Relaxed structures: P-3m1 SrMg2As2(0001) on P-3m1 Tm2O2S(0001)

3 cells of SrMg2As2(0001) on 4 of Tm2O2S(0001), with [01-10] along [11-20]; the film is strained by −2.8% and −2.8% in the plane and +1.6% along its normal. The learned potential PET-MAD placed the film on the substrate, for up to three pairs of terminations. DFT then relaxed up to 6 Å on each side of the interface, with the rest of the substrate held and the rest of the film rigid, and the same atoms of each slab alone.

The interface (18 As, 18 Mg, 24 O, 12 S, 9 Sr and 24 Tm atoms), relaxed in r2SCAN+rVV10:
105
Lattice="7.4109 0 0 -3.7054 6.418 0 0 0 53.76" pbc="T T F"
O -0.001 2.14 6.518
O 3.705 2.14 6.518
O -1.853 5.349 6.518
O 1.852 5.349 6.518
Tm 1.851 1.07 7.139
Tm 5.557 1.07 7.139
Tm -0.002 4.279 7.139
Tm 3.704 4.279 7.139
S -0.001 0.001 9.039
S 3.704 0.001 9.039
S -1.854 3.21 9.039
S 1.852 3.21 9.039
Tm -0.002 2.139 10.928
Tm 3.703 2.139 10.928
Tm -1.855 5.348 10.928
Tm 1.85 5.348 10.928
O 1.853 1.07 11.547
O 5.558 1.07 11.547
O 0 4.279 11.547
O 3.705 4.279 11.547
O 0 2.139 13.221
O 3.705 2.139 13.221
O -1.853 5.348 13.221
O 1.853 5.348 13.221
Tm 1.853 1.07 13.786
Tm 5.558 1.07 13.786
Tm 0 4.279 13.786
Tm 3.705 4.279 13.786
S 0 0 15.621
S 3.705 0 15.621
S -1.853 3.209 15.621
S 1.853 3.209 15.621
Tm 0 2.139 17.457
Tm 3.705 2.139 17.457
Tm -1.853 5.348 17.457
Tm 1.853 5.348 17.457
O 1.853 1.07 18.021
O 5.558 1.07 18.021
O 0 4.279 18.021
O 3.705 4.279 18.021
O -0.004 2.135 19.696
O 3.705 2.139 19.687
O 1.858 5.347 19.697
O -1.855 5.354 19.696
Tm 1.851 1.074 20.256
Tm 5.556 1.066 20.256
Tm 0 4.279 20.252
Tm 3.709 4.279 20.256
S 3.708 0.012 22.072
S 1.86 3.201 22.072
S 5.546 3.206 22.072
S 0 0 22.176
Tm 3.704 2.139 23.843
Tm 0.21 2.175 23.997
Tm -1.929 5.147 23.998
Tm 1.715 5.513 23.996
O -0.001 4.279 24.383
O 2.092 0.804 24.575
O 5.667 1.411 24.575
O 3.354 4.203 24.575
Mg 2.455 0.248 26.572
Mg 5.966 2.004 26.572
Mg 2.689 4.168 26.572
As 1.096 2.242 27.294
As -2.316 4.347 27.294
As 1.213 6.249 27.296
Sr 7.408 0.001 29.283
Sr 3.703 2.14 29.32
Sr -0.003 4.279 29.353
As 2.465 0.009 31.295
As 6.168 2.133 31.295
As 2.476 4.278 31.295
Mg 4.938 0.001 32.121
Mg 1.233 2.14 32.121
Mg 4.938 4.279 32.121
Mg 2.466 0 34.025
Mg 6.172 2.139 34.025
Mg 2.466 4.279 34.025
As 4.938 0.001 34.853
As 1.232 2.14 34.853
As 4.938 4.279 34.853
Sr 7.408 0.001 36.828
Sr 3.703 2.14 36.828
Sr -0.003 4.279 36.828
As 2.468 0.002 38.802
As 6.174 2.141 38.802
As 2.468 4.28 38.802
Mg 4.938 0.001 39.63
Mg 1.233 2.14 39.63
Mg 4.938 4.279 39.63
Mg 2.466 0 41.534
Mg 6.172 2.139 41.534
Mg 2.466 4.279 41.534
As 4.938 0.001 42.362
As 1.232 2.14 42.362
As 4.938 4.279 42.362
Sr -0.003 0.003 44.32
Sr 3.703 2.143 44.32
Sr -0.003 4.282 44.32
As 2.463 0.001 46.355
As 6.168 2.14 46.355
As 2.463 4.279 46.355
Mg 4.932 0.001 47.012
Mg 1.227 2.14 47.012
Mg 4.932 4.28 47.012

The strained slab of P-3m1 SrMg2As2(0001) alone (18 As, 18 Mg and 9 Sr atoms), relaxed in r2SCAN+rVV10:
45
Lattice="7.4109 0 0 -3.7054 6.418 0 0 0 33.6" pbc="T T F"
Mg 2.462 0.004 6.616
Mg 6.17 2.143 6.617
Mg 2.463 4.282 6.615
As 4.934 0.002 7.273
As 1.229 2.142 7.279
As 4.935 4.281 7.274
Sr 7.404 0.001 9.308
Sr 3.698 2.142 9.306
Sr -0.008 4.282 9.307
As 2.462 0.003 11.263
As 6.168 2.142 11.262
As 2.463 4.281 11.263
Mg 4.933 0.003 12.093
Mg 1.228 2.143 12.093
Mg 4.933 4.282 12.093
Mg 2.461 0.003 13.997
Mg 6.167 2.142 13.997
Mg 2.461 4.281 13.997
As 4.933 0.004 14.826
As 1.227 2.143 14.826
As 4.933 4.282 14.826
Sr 7.403 0.004 16.801
Sr 3.698 2.143 16.801
Sr -0.007 4.282 16.801
As 2.463 0.004 18.775
As 6.169 2.144 18.775
As 2.463 4.283 18.775
Mg 4.933 0.003 19.602
Mg 1.228 2.143 19.602
Mg 4.933 4.282 19.602
Mg 2.461 0.003 21.506
Mg 6.167 2.142 21.506
Mg 2.461 4.281 21.506
As 4.933 0.004 22.334
As 1.227 2.143 22.334
As 4.933 4.282 22.334
Sr 7.403 0.006 24.292
Sr 3.698 2.145 24.292
Sr -0.008 4.285 24.292
As 2.458 0.004 26.327
As 6.163 2.143 26.327
As 2.458 4.282 26.327
Mg 4.927 0.004 26.984
Mg 1.222 2.143 26.984
Mg 4.927 4.282 26.984
